Relaxed structures from a DFT study of the Os2Al3-type Ru2Al3(110) / 8 O atoms per nm² / Os2Al3-type Ru2Al3(110) junction

They can include metastable forms and reference structures, such as a clean host or a free molecule. Learned potentials proposed many of the starting structures, and made any amorphous part.

The stack (Al63O5Ru42), relaxed in r2SCAN under constraints:
110
Lattice="7.4671 0 0 2.5361 8.3256 0 0 0 35" pbc="T T F"
Ru 6.021 0.44 6.5
Al 3.284 1.274 6.5
Al 0.634 2.081 6.5
Al 5.451 2.888 6.5
Ru 2.714 3.722 6.5
Ru 7.289 4.603 6.5
Al 4.552 5.437 6.5
Al 1.902 6.244 6.5
Al 6.719 7.051 6.5
Ru 3.982 7.885 6.5
Al 0 0 8.676
Al 4.817 0.807 8.676
Ru 2.08 1.641 8.676
Ru 6.655 2.522 8.676
Al 3.918 3.356 8.676
Al 1.268 4.163 8.676
Al 6.085 4.97 8.676
Ru 3.348 5.804 8.676
Ru 7.923 6.685 8.676
Al 5.186 7.519 8.676
Ru 6.024 0.438 10.843
Al 3.283 1.272 10.84
Al 0.636 2.08 10.839
Al 5.458 2.887 10.841
Ru 2.716 3.724 10.839
Ru 7.284 4.607 10.848
Al 4.554 5.44 10.849
Al 6.718 7.052 10.842
Ru 3.982 7.884 10.842
Al 1.905 6.246 10.86
Al 4.819 0.813 13.006
Ru 2.089 1.633 13.006
Ru 6.661 2.518 13.02
Al 3.932 3.35 12.996
Al 8.738 4.191 12.989
Al 6.047 4.982 13.048
Ru 3.372 5.804 13.036
Ru 7.897 6.697 13.028
Al 5.193 7.523 13.03
Al 2.534 8.31 13.037
Ru 2.706 3.685 15.134
Al 9.355 6.27 15.108
Al 3.354 1.238 15.19
Al 8.094 2.083 15.175
Al 5.448 2.921 15.195
Ru 7.301 4.622 15.189
Al 6.682 7.033 15.245
Ru 5.97 0.452 15.255
Ru 3.993 7.901 15.256
Al 4.486 5.442 15.365
Al 7.441 0.203 17.232
Al 1.31 4.052 17.152
Ru 2.165 1.692 17.364
Ru 6.709 2.605 17.446
Al 4.012 3.449 17.381
O 4.483 5.254 17.351
Al 4.818 0.859 17.531
Al 6.325 5.061 17.457
Al 4.609 7.141 17.626
O 8.863 5.391 18.275
O 6.228 6.674 18.292
O 3.091 7.407 18.56
Ru 6.425 0.629 19.619
Ru 3.469 1.563 19.597
Ru 1.041 2.248 19.567
Al 2.286 6.159 19.559
Al 5.586 2.954 19.723
Ru 7.57 4.494 19.697
Al 6.891 7.489 19.746
O 3.667 5.206 20.198
Ru 8.428 6.734 21.648
Al 0.289 0.182 21.678
Ru 4.115 3.534 21.747
Al 5.039 1.023 21.816
Al 2.343 1.793 21.812
Ru 7.069 2.623 21.799
Al 1.515 4.286 21.754
Al 3.713 6.05 21.768
Ru 5.528 7.733 21.835
Al 6.326 5.167 21.863
Ru 6.476 0.534 23.931
Al 5.624 3.082 23.934
Ru 4.835 5.602 23.941
Al 2.104 6.426 23.92
Al 6.931 7.236 23.932
Ru 3.577 1.452 23.967
Al 0.815 2.267 23.97
Al 2.995 3.884 23.958
Ru 7.747 4.711 23.951
Al 4.255 8.055 23.955
Al 0.199 0.188 26.117
Al 5.017 0.995 26.117
Al 2.367 1.802 26.117
Ru 7.097 2.636 26.117
Ru 4.205 3.517 26.117
Al 1.468 4.351 26.117
Al 6.285 5.158 26.117
Al 3.635 5.965 26.117
Ru 8.365 6.799 26.117
Ru 5.473 7.68 26.117
Ru 6.463 0.555 28.292
Ru 3.571 1.436 28.292
Al 0.833 2.27 28.292
Al 5.651 3.077 28.292
Al 3.001 3.884 28.292
Ru 7.731 4.718 28.292
Ru 4.839 5.599 28.292
Al 2.102 6.432 28.292
Al 6.919 7.239 28.292
Al 4.269 8.047 28.292

The stack (Al63O5Ru42), relaxed in r2SCAN under constraints:
110
Lattice="7.4671 0 0 2.5361 8.3256 0 0 0 35" pbc="T T F"
Ru 6.021 0.44 6.5
Al 3.284 1.274 6.5
Al 0.634 2.081 6.5
Al 5.451 2.888 6.5
Ru 2.714 3.722 6.5
Ru 7.289 4.603 6.5
Al 4.552 5.437 6.5
Al 1.902 6.244 6.5
Al 6.719 7.051 6.5
Ru 3.982 7.885 6.5
Al 0 0 8.676
Al 4.817 0.807 8.676
Ru 2.08 1.641 8.676
Ru 6.655 2.522 8.676
Al 3.918 3.356 8.676
Al 1.268 4.163 8.676
Al 6.085 4.97 8.676
Ru 3.348 5.804 8.676
Ru 7.923 6.685 8.676
Al 5.186 7.519 8.676
Ru 6.02 0.435 10.848
Al 3.286 1.274 10.828
Al 0.636 2.08 10.834
Al 5.455 2.885 10.837
Ru 2.714 3.727 10.837
Al 4.554 5.436 10.848
Al 6.717 7.051 10.84
Ru 3.986 7.883 10.847
Ru 7.282 4.606 10.857
Al 1.903 6.244 10.861
Al 4.798 0.827 13.002
Ru 2.103 1.65 12.992
Ru 6.655 2.507 13.018
Al 3.917 3.357 12.996
Al 1.282 4.182 12.994
Ru 3.373 5.794 13.043
Al 5.2 7.514 13.014
Al 9.982 8.321 13.013
Al 6.065 4.954 13.051
Ru 7.871 6.697 13.056
Al 8.08 2.078 15.138
Al 9.324 6.297 15.106
Ru 3.902 7.971 15.099
Al 3.315 1.262 15.21
Al 5.418 2.936 15.186
Ru 2.738 3.709 15.203
Ru 7.405 4.517 15.198
Al 6.645 7.085 15.24
Ru 5.895 0.449 15.289
Al 4.357 5.529 15.382
O 5.939 5.775 16.284
Al 0.047 0.109 17.125
Al 1.357 4.073 17.211
Ru 2.021 1.63 17.362
Ru 6.775 2.571 17.43
Al 4.696 0.434 17.54
Ru 4.206 2.85 17.48
Al 5.736 4.892 17.892
O 7.514 7.293 18.499
O 2.659 7.445 18.585
O 1.823 4.958 18.717
O 5.034 6.283 18.703
Al 4.211 7.702 19.348
Al 8.882 6.575 19.419
Ru 0.629 1.83 19.505
Ru 3.275 1.263 19.639
Al 2.779 3.647 19.581
Al 5.405 2.75 19.752
Ru 7.449 4.246 19.803
Al 6.418 6.669 19.832
Al 9.892 8.315 21.668
Al 2.009 1.612 21.799
Ru 6.796 2.434 21.829
Ru 3.858 3.313 21.814
Al 3.331 5.786 21.76
Ru 8.093 6.544 21.77
Ru 5.128 7.517 21.789
Al 4.708 0.752 21.866
Al 8.712 4.138 21.925
Al 5.959 4.917 21.866
Ru 6.163 0.318 23.97
Ru 3.24 1.217 24.004
Al 7.987 2.048 24.013
Al 5.334 2.846 24.005
Al 2.704 3.656 24.039
Ru 7.406 4.498 24.026
Ru 4.511 5.393 23.982
Al 9.262 6.2 23.99
Al 6.598 7.024 23.977
Al 3.917 7.839 23.976
Al 4.702 0.775 26.167
Al 2.053 1.582 26.167
Ru 6.783 2.416 26.167
Ru 3.89 3.297 26.167
Al 8.62 4.131 26.167
Al 5.97 4.938 26.167
Al 3.321 5.745 26.167
Ru 8.051 6.579 26.167
Ru 5.158 7.46 26.167
Al 9.888 8.294 26.167
Ru 6.149 0.335 28.343
Ru 3.256 1.216 28.343
Al 7.986 2.049 28.343
Al 5.336 2.857 28.343
Al 2.687 3.664 28.343
Ru 7.417 4.497 28.343
Ru 4.524 5.378 28.343
Al 9.254 6.212 28.343
Al 6.604 7.019 28.343
Al 3.955 7.826 28.343

The stack (Al57O5Ru38), relaxed in r2SCAN under constraints:
100
Lattice="7.4671 0 0 2.5361 8.3256 0 0 0 35" pbc="T T F"
Ru 6.021 0.44 6.5
Al 3.284 1.274 6.5
Al 0.634 2.081 6.5
Al 5.451 2.888 6.5
Ru 2.714 3.722 6.5
Ru 7.289 4.603 6.5
Al 4.552 5.437 6.5
Al 1.902 6.244 6.5
Al 6.719 7.051 6.5
Ru 3.982 7.885 6.5
Al 0 0 8.676
Al 4.817 0.807 8.676
Ru 2.08 1.641 8.676
Ru 6.655 2.522 8.676
Al 3.918 3.356 8.676
Al 1.268 4.163 8.676
Al 6.085 4.97 8.676
Ru 3.348 5.804 8.676
Ru 7.923 6.685 8.676
Al 5.186 7.519 8.676
Ru 6.033 0.435 10.846
Al 3.27 1.274 10.833
Al 5.436 2.883 10.841
Ru 7.289 4.592 10.825
Al 4.556 5.437 10.796
Al 6.712 7.053 10.821
Al 8.1 2.081 10.88
Ru 2.739 3.709 10.863
Al 9.365 6.239 10.852
Ru 3.998 7.885 10.868
Al 4.84 0.809 12.947
Al 1.299 4.149 12.948
Al 6.032 5.01 12.944
Ru 6.622 2.591 13.036
Ru 3.423 5.779 13.004
Ru 7.896 6.684 13.042
Al 2.547 8.313 13.021
Ru 2.168 1.613 13.118
Al 3.993 3.334 13.094
Al 5.269 7.5 13.059
Ru 9.237 6.247 15.05
Ru 3.838 7.835 15.146
Al 0.784 2 15.239
O 6.546 2.516 15.173
Ru 2.541 3.83 15.169
Ru 7.178 4.662 15.186
Al 3.273 1.188 15.262
Al 4.574 5.376 15.256
O 6.125 8.039 16.162
O 4.092 2.375 16.259
Al 7.622 7.144 16.842
Al 5.893 2.348 16.867
Al 0.212 0.194 17.233
O 5.883 0.5 17.216
O 7.766 2.149 17.29
Al 8.542 4.027 17.284
Ru 3.036 5.922 17.279
Ru 5.963 5.003 17.353
Al 5.073 7.381 17.499
Al 3.765 3.589 17.557
Al 5.73 0.538 19.249
Al 7.949 2.093 19.273
Al 9.164 6.342 19.395
Ru 5.201 2.97 19.504
Ru 2.289 3.87 19.502
Al 7.123 4.628 19.534
Al 4.409 5.477 19.543
Ru 6.532 7.082 19.486
Ru 3.647 7.977 19.486
Al 3.134 1.322 19.595
Al 7.297 0.045 21.612
Ru 1.67 1.753 21.646
Al 6.468 2.573 21.621
Ru 4.627 0.861 21.653
Al 3.784 3.373 21.67
Al 8.601 4.202 21.697
Ru 5.873 5.029 21.69
Ru 2.956 5.925 21.661
Al 7.725 6.739 21.657
Al 5.069 7.569 21.674
Al 5.804 0.498 23.824
Al 3.154 1.305 23.824
Al 7.972 2.112 23.824
Ru 5.234 2.946 23.824
Ru 2.342 3.827 23.824
Al 7.072 4.661 23.824
Al 4.422 5.468 23.824
Al 9.24 6.275 23.824
Ru 6.502 7.109 23.824
Ru 3.61 7.99 23.824
Al 7.338 0.031 26
Ru 4.6 0.865 26
Ru 1.708 1.746 26
Al 6.438 2.579 26
Al 3.788 3.387 26
Al 8.606 4.194 26
Ru 5.868 5.027 26
Ru 2.976 5.908 26
Al 7.706 6.742 26
Al 5.056 7.549 26

The stack (Al57O5Ru38), relaxed in r2SCAN under constraints:
100
Lattice="7.4671 0 0 2.5361 8.3256 0 0 0 35" pbc="T T F"
Ru 6.021 0.44 6.5
Al 3.284 1.274 6.5
Al 0.634 2.081 6.5
Al 5.451 2.888 6.5
Ru 2.714 3.722 6.5
Ru 7.289 4.603 6.5
Al 4.552 5.437 6.5
Al 1.902 6.244 6.5
Al 6.719 7.051 6.5
Ru 3.982 7.885 6.5
Al 0 0 8.676
Al 4.817 0.807 8.676
Ru 2.08 1.641 8.676
Ru 6.655 2.522 8.676
Al 3.918 3.356 8.676
Al 1.268 4.163 8.676
Al 6.085 4.97 8.676
Ru 3.348 5.804 8.676
Ru 7.923 6.685 8.676
Al 5.186 7.519 8.676
Al 5.446 2.894 10.832
Ru 7.289 4.619 10.8
Al 4.558 5.438 10.797
Al 1.906 6.252 10.835
Al 6.694 7.062 10.812
Ru 4.011 7.899 10.849
Ru 5.995 0.441 10.879
Al 3.323 1.273 10.924
Al 0.638 2.079 10.854
Ru 2.732 3.711 10.861
Al 0.026 0.013 12.934
Ru 6.656 2.573 12.975
Al 1.291 4.169 12.954
Al 6.021 4.968 12.962
Ru 3.433 5.789 12.984
Ru 7.915 6.615 12.973
Ru 2.101 1.648 13.139
Al 3.998 3.299 13.091
Al 5.248 7.524 13.054
Al 4.931 0.765 13.283
Ru 9.275 6.351 14.992
O 4.67 0.298 15.06
Al 8.02 2.334 15.058
Ru 3.751 7.878 15.083
Ru 2.537 3.957 15.199
Ru 7.163 4.764 15.191
Al 4.587 5.559 15.248
Al 3.308 1.414 15.302
O 4.193 2.662 16.225
Al 7.336 7.291 16.289
O 2.397 0.6 16.517
O 7.133 1.622 16.467
Al 5.922 2.869 16.86
Al 7.157 0.037 17.302
Al 8.517 4.574 17.285
Ru 3.046 6.03 17.329
Ru 5.939 5.322 17.356
Al 3.622 3.656 17.619
O 5.346 0.031 17.683
Al 4.868 7.63 17.666
Al 5.655 0.718 19.417
Al 7.814 2.266 19.457
Ru 5.145 3.139 19.498
Ru 2.172 3.999 19.529
Al 9.092 6.438 19.5
Al 7.016 4.797 19.551
Al 4.328 5.648 19.607
Ru 6.423 7.252 19.565
Ru 3.408 8.16 19.565
Al 2.99 1.482 19.675
Al 7.179 0.214 21.726
Ru 4.507 1.052 21.712
Ru 1.553 1.927 21.724
Al 6.335 2.764 21.71
Al 3.669 3.555 21.718
Al 8.485 4.376 21.744
Ru 5.765 5.216 21.727
Ru 2.854 6.079 21.732
Al 7.607 6.922 21.724
Al 4.945 7.739 21.705
Al 5.683 0.68 23.89
Al 3.033 1.487 23.89
Al 7.851 2.294 23.89
Ru 5.113 3.128 23.89
Ru 2.221 4.009 23.89
Al 6.951 4.843 23.89
Al 4.301 5.65 23.89
Al 9.119 6.457 23.89
Ru 6.381 7.291 23.89
Ru 3.489 8.172 23.89
Al 7.217 0.213 26.066
Ru 4.479 1.047 26.066
Ru 1.587 1.928 26.066
Al 6.317 2.761 26.066
Al 3.667 3.569 26.066
Al 8.485 4.376 26.066
Ru 5.747 5.209 26.066
Ru 2.855 6.09 26.066
Al 7.585 6.924 26.066
Al 4.935 7.731 26.066

The stack (Al60O5Ru40), relaxed in r2SCAN under constraints:
105
Lattice="7.4671 0 0 2.5361 8.3256 0 0 0 35" pbc="T T F"
Ru 6.021 0.44 6.5
Al 3.284 1.274 6.5
Al 0.634 2.081 6.5
Al 5.451 2.888 6.5
Ru 2.714 3.722 6.5
Ru 7.289 4.603 6.5
Al 4.552 5.437 6.5
Al 1.902 6.244 6.5
Al 6.719 7.051 6.5
Ru 3.982 7.885 6.5
Al 0 0 8.676
Al 4.817 0.807 8.676
Ru 2.08 1.641 8.676
Ru 6.655 2.522 8.676
Al 3.918 3.356 8.676
Al 1.268 4.163 8.676
Al 6.085 4.97 8.676
Ru 3.348 5.804 8.676
Ru 7.923 6.685 8.676
Al 5.186 7.519 8.676
Ru 6.017 0.449 10.832
Al 3.259 1.29 10.771
Al 8.096 2.102 10.824
Al 6.703 7.051 10.834
Ru 3.986 7.869 10.804
Al 5.46 2.899 10.868
Ru 2.723 3.737 10.86
Ru 7.266 4.608 10.919
Al 4.571 5.423 10.89
Al 9.362 6.225 10.869
Al 4.731 0.84 12.838
Al 2.559 8.257 12.793
Ru 2.094 1.652 12.944
Al 8.732 4.189 13.032
Al 5.161 7.466 12.99
Al 3.938 3.347 13.061
Ru 3.352 5.774 13.079
Ru 7.836 6.678 13.068
Ru 6.619 2.452 13.242
Al 6.006 4.982 13.271
O 4.64 0.018 14.677
Ru 3.804 8.003 14.926
Al 3.235 1.309 15.014
Al 6.262 0.683 15.089
Al 0.818 2.378 15.178
Ru 2.79 3.778 15.249
Al 1.915 6.135 15.154
Al 5.403 3.234 15.447
Ru 7.396 4.681 15.412
Ru 4.537 5.563 15.663
Al 6.495 6.964 15.737
O 9.277 7.671 16.203
O 5.561 1.666 16.451
O 3.27 0.751 16.698
O 0.703 1.433 16.833
Al 8.743 4.295 17.548
Al 2.234 1.808 17.768
Ru 4.002 3.529 17.788
Al 6.062 5.12 17.827
Ru 8.111 6.663 17.778
Al 2.616 8.313 17.799
Al 4.735 0.824 17.932
Ru 6.797 2.739 17.852
Al 3.366 5.821 17.882
Ru 5.158 7.455 17.93
Ru 6.25 0.483 19.914
Ru 7.54 4.649 19.947
Ru 3.282 1.373 19.964
Al 8.061 2.216 19.994
Al 5.391 3.002 20.031
Al 2.733 3.834 19.951
Ru 4.59 5.506 20.039
Al 9.315 6.36 20.013
Al 6.672 7.146 19.992
Al 3.994 7.968 20.038
Al 7.401 0.117 22.171
Al 4.759 0.929 22.152
Al 2.101 1.733 22.178
Ru 6.848 2.558 22.158
Ru 3.935 3.438 22.167
Al 8.681 4.285 22.157
Al 6.042 5.078 22.159
Al 3.382 5.891 22.182
Ru 8.105 6.74 22.159
Ru 5.216 7.615 22.169
Ru 6.203 0.485 24.334
Ru 3.311 1.366 24.334
Al 8.041 2.2 24.334
Al 5.391 3.007 24.334
Al 2.742 3.814 24.334
Ru 7.471 4.648 24.334
Ru 4.579 5.529 24.334
Al 9.309 6.362 24.334
Al 6.659 7.17 24.334
Al 4.01 7.977 24.334
Al 7.407 0.118 26.51
Al 4.757 0.925 26.51
Al 2.108 1.732 26.51
Ru 6.837 2.566 26.51
Ru 3.945 3.447 26.51
Al 8.675 4.281 26.51
Al 6.025 5.088 26.51
Al 3.376 5.895 26.51
Ru 8.105 6.729 26.51
Ru 5.213 7.61 26.51

One of the parted halves (Al30O4Ru18), relaxed in r2SCAN with the first 20 atoms held:
52
Lattice="7.4671 0 0 2.5361 8.3256 0 0 0 35" pbc="T T F"
Ru 6.021 0.44 6.5
Al 3.284 1.274 6.5
Al 0.634 2.081 6.5
Al 5.451 2.888 6.5
Ru 2.714 3.722 6.5
Ru 7.289 4.603 6.5
Al 4.552 5.437 6.5
Al 1.902 6.244 6.5
Al 6.719 7.051 6.5
Ru 3.982 7.885 6.5
Al 0 0 8.676
Al 4.817 0.807 8.676
Ru 2.08 1.641 8.676
Ru 6.655 2.522 8.676
Al 3.918 3.356 8.676
Al 1.268 4.163 8.676
Al 6.085 4.97 8.676
Ru 3.348 5.804 8.676
Ru 7.923 6.685 8.676
Al 5.186 7.519 8.676
Ru 6.024 0.442 10.843
Al 3.286 1.273 10.838
Al 0.646 2.092 10.846
Al 5.444 2.888 10.84
Ru 2.727 3.722 10.848
Ru 7.276 4.604 10.848
Al 4.56 5.438 10.841
Al 9.357 6.233 10.846
Al 6.718 7.053 10.839
Ru 3.98 7.884 10.843
Al 0 0 13.018
Al 4.807 0.809 13.007
Ru 6.659 2.536 13.038
Al 3.957 3.363 13.045
Al 1.268 4.163 12.972
Al 6.047 4.962 13.047
Ru 3.344 5.79 13.038
Al 5.198 7.516 13.008
Ru 2.132 1.674 13.054
Ru 7.872 6.651 13.055
Al 0.635 1.803 15.012
Al 9.367 6.522 15.014
Ru 5.903 0.458 15.169
Al 3.492 1.488 15.206
Al 6.512 6.835 15.208
Ru 4.101 7.865 15.17
Al 5.955 3.305 15.391
Al 4.048 5.017 15.389
O 4.146 3.203 15.704
O 5.858 5.121 15.702
O 6.903 2.145 16.3
O 3.102 6.177 16.298

One of the parted halves (Al30O3Ru18), relaxed in r2SCAN with the first 20 atoms held:
51
Lattice="7.4671 0 0 2.5361 8.3256 0 0 0 35" pbc="T T F"
Ru 6.021 0.44 6.5
Al 3.284 1.274 6.5
Al 0.634 2.081 6.5
Al 5.451 2.888 6.5
Ru 2.714 3.722 6.5
Ru 7.289 4.603 6.5
Al 4.552 5.437 6.5
Al 1.902 6.244 6.5
Al 6.719 7.051 6.5
Ru 3.982 7.885 6.5
Al 0 0 8.676
Al 4.817 0.807 8.676
Ru 2.08 1.641 8.676
Ru 6.655 2.522 8.676
Al 3.918 3.356 8.676
Al 1.268 4.163 8.676
Al 6.085 4.97 8.676
Ru 3.348 5.804 8.676
Ru 7.923 6.685 8.676
Al 5.186 7.519 8.676
Ru 6.022 0.44 10.847
Al 3.285 1.271 10.837
Al 0.643 2.094 10.844
Al 5.446 2.888 10.843
Ru 2.723 3.724 10.836
Ru 7.274 4.606 10.849
Al 4.557 5.437 10.842
Al 9.361 6.23 10.85
Al 6.716 7.051 10.846
Ru 3.979 7.88 10.84
Al 4.803 0.828 13.009
Ru 2.106 1.666 13.022
Ru 6.668 2.554 13.042
Al 3.918 3.369 13.037
Al 1.276 4.173 12.967
Ru 3.346 5.791 13.043
Al 5.204 7.521 13.014
Al 2.534 8.317 13.015
Al 6.038 4.966 13.052
Ru 7.881 6.651 13.054
Al 0.597 1.755 15.007
Al 9.376 6.543 15.065
Ru 5.899 0.492 15.157
Al 3.435 1.485 15.21
Al 6.497 6.76 15.205
Ru 4.104 7.876 15.167
Al 5.839 3.157 15.319
Al 4.045 5.029 15.407
O 4.049 3.21 15.704
O 5.861 5.014 15.68
O 3.084 6.141 16.347

One of the parted halves (Al31O5Ru18), relaxed in r2SCAN with the first 20 atoms held:
54
Lattice="7.4671 0 0 2.5361 8.3256 0 0 0 35" pbc="T T F"
Ru 6.021 0.44 6.5
Al 3.284 1.274 6.5
Al 0.634 2.081 6.5
Al 5.451 2.888 6.5
Ru 2.714 3.722 6.5
Ru 7.289 4.603 6.5
Al 4.552 5.437 6.5
Al 1.902 6.244 6.5
Al 6.719 7.051 6.5
Ru 3.982 7.885 6.5
Al 0 0 8.676
Al 4.817 0.807 8.676
Ru 2.08 1.641 8.676
Ru 6.655 2.522 8.676
Al 3.918 3.356 8.676
Al 1.268 4.163 8.676
Al 6.085 4.97 8.676
Ru 3.348 5.804 8.676
Ru 7.923 6.685 8.676
Al 5.186 7.519 8.676
Ru 6.021 0.43 10.842
Al 3.285 1.273 10.823
Al 8.094 2.103 10.841
Al 5.449 2.892 10.844
Ru 2.721 3.731 10.827
Ru 7.268 4.61 10.844
Ru 3.984 7.874 10.843
Al 4.552 5.443 10.856
Al 9.362 6.235 10.87
Al 6.718 7.047 10.868
Al 1.271 4.152 12.937
Al 4.79 0.804 12.977
Ru 2.079 1.659 12.969
Ru 6.631 2.55 13.034
Al 3.909 3.349 13.015
Al 2.568 8.314 12.994
Al 6.018 4.956 13.061
Ru 3.366 5.778 13.095
Ru 7.877 6.616 13.109
Al 5.207 7.497 13.05
Ru 6.1 0.607 15.022
Al 3.325 1.515 15.148
Al 0.695 2.044 15.108
Al 9.396 6.61 15.238
Ru 4.119 7.984 15.202
Al 6.678 7.396 15.299
Al 5.603 2.836 15.535
Al 4.041 4.919 15.454
Al 7.471 4.828 15.689
O 3.83 3.125 15.78
O 5.762 4.59 15.976
O 8.358 3.454 16.119
O 3.324 6.268 16.303
O 7.879 6.414 16.324

One of the parted halves (Al32Ru24), relaxed in r2SCAN with the first 20 atoms held:
56
Lattice="7.4671 0 0 2.5361 8.3256 0 0 0 35" pbc="T T F"
Al 3.573 0.259 26.109
Ru 0.836 1.093 26.109
Ru 5.411 1.974 26.109
Al 2.674 2.808 26.109
Al 7.491 3.615 26.109
Al 4.841 4.422 26.109
Ru 2.104 5.256 26.109
Ru 6.679 6.137 26.109
Al 3.942 6.971 26.109
Al 8.759 7.778 26.109
Al 2.04 0.726 28.285
Al 6.857 1.533 28.285
Al 4.207 2.341 28.285
Ru 1.47 3.174 28.285
Ru 6.045 4.055 28.285
Al 3.308 4.889 28.285
Al 8.125 5.696 28.285
Al 5.475 6.503 28.285
Ru 2.738 7.337 28.285
Ru 7.313 8.218 28.285
Ru 0.396 1.238 17.517
Al 5.491 2.129 17.511
Al 2.475 2.616 17.545
Al 3.938 7.332 17.471
Ru 3.51 0.363 17.621
Al 8.574 7.878 17.615
Ru 5.449 6.493 19.3
Ru 4.093 2.408 19.515
Al 3.272 4.891 19.458
Al 1.96 0.759 19.553
Ru 1.23 3.274 19.578
Ru 5.96 4.131 19.612
Ru 2.566 7.332 19.579
Al 8.085 5.716 19.658
Al 6.823 1.527 19.752
Ru 7.297 8.204 19.753
Al 2.637 2.836 21.63
Al 4.014 6.93 21.587
Al 3.515 0.303 21.836
Ru 0.858 1.073 21.788
Ru 5.422 1.957 21.787
Al 7.472 3.634 21.825
Al 4.792 4.407 21.753
Ru 2.118 5.266 21.759
Ru 6.653 6.154 21.753
Al 8.789 7.756 21.864
Al 4.188 2.349 23.926
Ru 1.489 3.17 23.925
Ru 6.033 4.058 23.938
Al 3.309 4.89 23.942
Al 8.128 5.695 23.941
Al 5.461 6.507 23.921
Ru 2.779 7.328 23.924
Al 2.04 0.73 23.978
Al 6.861 1.535 23.965
Ru 7.314 8.22 23.957

One of the parted halves (Al30O4Ru18), relaxed in r2SCAN with the first 20 atoms held:
52
Lattice="7.4671 0 0 2.5361 8.3256 0 0 0 35" pbc="T T F"
Ru 6.021 0.44 6.5
Al 3.284 1.274 6.5
Al 0.634 2.081 6.5
Al 5.451 2.888 6.5
Ru 2.714 3.722 6.5
Ru 7.289 4.603 6.5
Al 4.552 5.437 6.5
Al 1.902 6.244 6.5
Al 6.719 7.051 6.5
Ru 3.982 7.885 6.5
Al 0 0 8.676
Al 4.817 0.807 8.676
Ru 2.08 1.641 8.676
Ru 6.655 2.522 8.676
Al 3.918 3.356 8.676
Al 1.268 4.163 8.676
Al 6.085 4.97 8.676
Ru 3.348 5.804 8.676
Ru 7.923 6.685 8.676
Al 5.186 7.519 8.676
Ru 6.025 0.441 10.843
Al 3.286 1.273 10.838
Al 0.647 2.092 10.846
Al 5.444 2.888 10.84
Ru 2.728 3.722 10.847
Ru 7.276 4.603 10.847
Al 4.56 5.438 10.84
Al 9.358 6.233 10.847
Al 6.718 7.052 10.839
Ru 3.98 7.884 10.844
Al 4.808 0.809 13.006
Ru 6.66 2.536 13.038
Al 3.957 3.362 13.045
Al 1.269 4.162 12.971
Al 6.047 4.962 13.046
Ru 3.346 5.789 13.039
Al 5.199 7.516 13.008
Al 2.537 8.325 13.018
Ru 2.133 1.674 13.054
Ru 7.873 6.65 13.055
Al 0.636 1.802 15.012
Al 9.368 6.522 15.015
Ru 5.904 0.458 15.167
Al 3.494 1.487 15.205
Al 6.512 6.832 15.21
Ru 4.102 7.864 15.171
Al 5.956 3.304 15.392
Al 4.048 5.014 15.39
O 4.146 3.2 15.707
O 5.857 5.119 15.704
O 6.906 2.145 16.3
O 3.102 6.175 16.299

One of the parted halves (Al33ORu24), relaxed in r2SCAN with the first 20 atoms held:
58
Lattice="7.4671 0 0 2.5361 8.3256 0 0 0 35" pbc="T T F"
Al 3.573 0.259 26.109
Ru 0.836 1.093 26.109
Ru 5.411 1.974 26.109
Al 2.674 2.808 26.109
Al 7.491 3.615 26.109
Al 4.841 4.422 26.109
Ru 2.104 5.256 26.109
Ru 6.679 6.137 26.109
Al 3.942 6.971 26.109
Al 8.759 7.778 26.109
Al 2.04 0.726 28.285
Al 6.857 1.533 28.285
Al 4.207 2.341 28.285
Ru 1.47 3.174 28.285
Ru 6.045 4.055 28.285
Al 3.308 4.889 28.285
Al 8.125 5.696 28.285
Al 5.475 6.503 28.285
Ru 2.738 7.337 28.285
Ru 7.313 8.218 28.285
O 7.981 5.613 16.8
Al 5.412 1.796 17.432
Ru 7.821 1.357 17.478
Al 2.499 2.554 17.496
Al 7.611 4.065 17.511
Al 8.292 7.191 17.483
Al 3.835 7.33 17.48
Ru 3.414 0.301 17.614
Ru 5.407 6.506 19.296
Al 1.928 0.754 19.544
Ru 4.098 2.394 19.47
Al 3.272 4.926 19.455
Ru 1.315 3.277 19.589
Ru 5.939 4.123 19.574
Ru 2.492 7.362 19.555
Al 6.836 1.574 19.743
Ru 7.317 8.202 19.688
Al 8.072 5.684 19.804
Al 3.998 6.943 21.556
Al 2.679 2.814 21.667
Al 3.525 0.278 21.795
Ru 0.852 1.076 21.78
Ru 5.406 1.972 21.761
Al 7.477 3.624 21.816
Al 4.784 4.428 21.774
Ru 2.132 5.259 21.776
Ru 6.643 6.144 21.772
Al 8.779 7.765 21.87
Al 4.198 2.345 23.933
Ru 1.489 3.167 23.928
Ru 6.039 4.055 23.939
Al 8.127 5.696 23.944
Al 5.449 6.507 23.927
Ru 2.78 7.326 23.926
Ru 7.307 8.218 23.95
Al 2.047 0.728 23.965
Al 6.859 1.531 23.956
Al 3.309 4.884 23.958

One of the parted halves (Al30O5Ru18), relaxed in r2SCAN with the first 20 atoms held:
53
Lattice="7.4671 0 0 2.5361 8.3256 0 0 0 35" pbc="T T F"
Ru 6.021 0.44 6.5
Al 3.284 1.274 6.5
Al 0.634 2.081 6.5
Al 5.451 2.888 6.5
Ru 2.714 3.722 6.5
Ru 7.289 4.603 6.5
Al 4.552 5.437 6.5
Al 1.902 6.244 6.5
Al 6.719 7.051 6.5
Ru 3.982 7.885 6.5
Al 0 0 8.676
Al 4.817 0.807 8.676
Ru 2.08 1.641 8.676
Ru 6.655 2.522 8.676
Al 3.918 3.356 8.676
Al 1.268 4.163 8.676
Al 6.085 4.97 8.676
Ru 3.348 5.804 8.676
Ru 7.923 6.685 8.676
Al 5.186 7.519 8.676
Al 3.29 1.275 10.848
Ru 2.727 3.718 10.834
Ru 7.277 4.601 10.846
Al 4.547 5.437 10.837
Al 9.361 6.226 10.844
Al 6.72 7.051 10.827
Ru 3.969 7.89 10.82
Ru 6.012 0.447 10.862
Al 0.645 2.097 10.851
Al 5.441 2.89 10.866
Al 7.468 0.014 13.042
Ru 2.119 1.659 13.038
Al 1.272 4.152 12.976
Al 6.045 4.966 13.014
Ru 3.329 5.784 13.026
Ru 7.881 6.659 13.034
Al 5.176 7.497 12.952
Al 4.756 0.819 13.063
Ru 6.665 2.538 13.07
Al 3.928 3.376 13.085
Al 9.394 6.545 15.029
Al 6.519 6.874 15.142
Ru 4.096 7.883 15.054
Ru 5.892 0.491 15.201
Al 0.755 1.9 15.206
Al 3.484 1.632 15.344
Al 5.963 3.408 15.357
Al 4.051 5.136 15.439
O 4.181 3.313 15.658
O 5.882 5.208 15.72
O 6.767 2.129 16.239
O 2.043 1.392 16.312
O 2.923 6.046 16.393
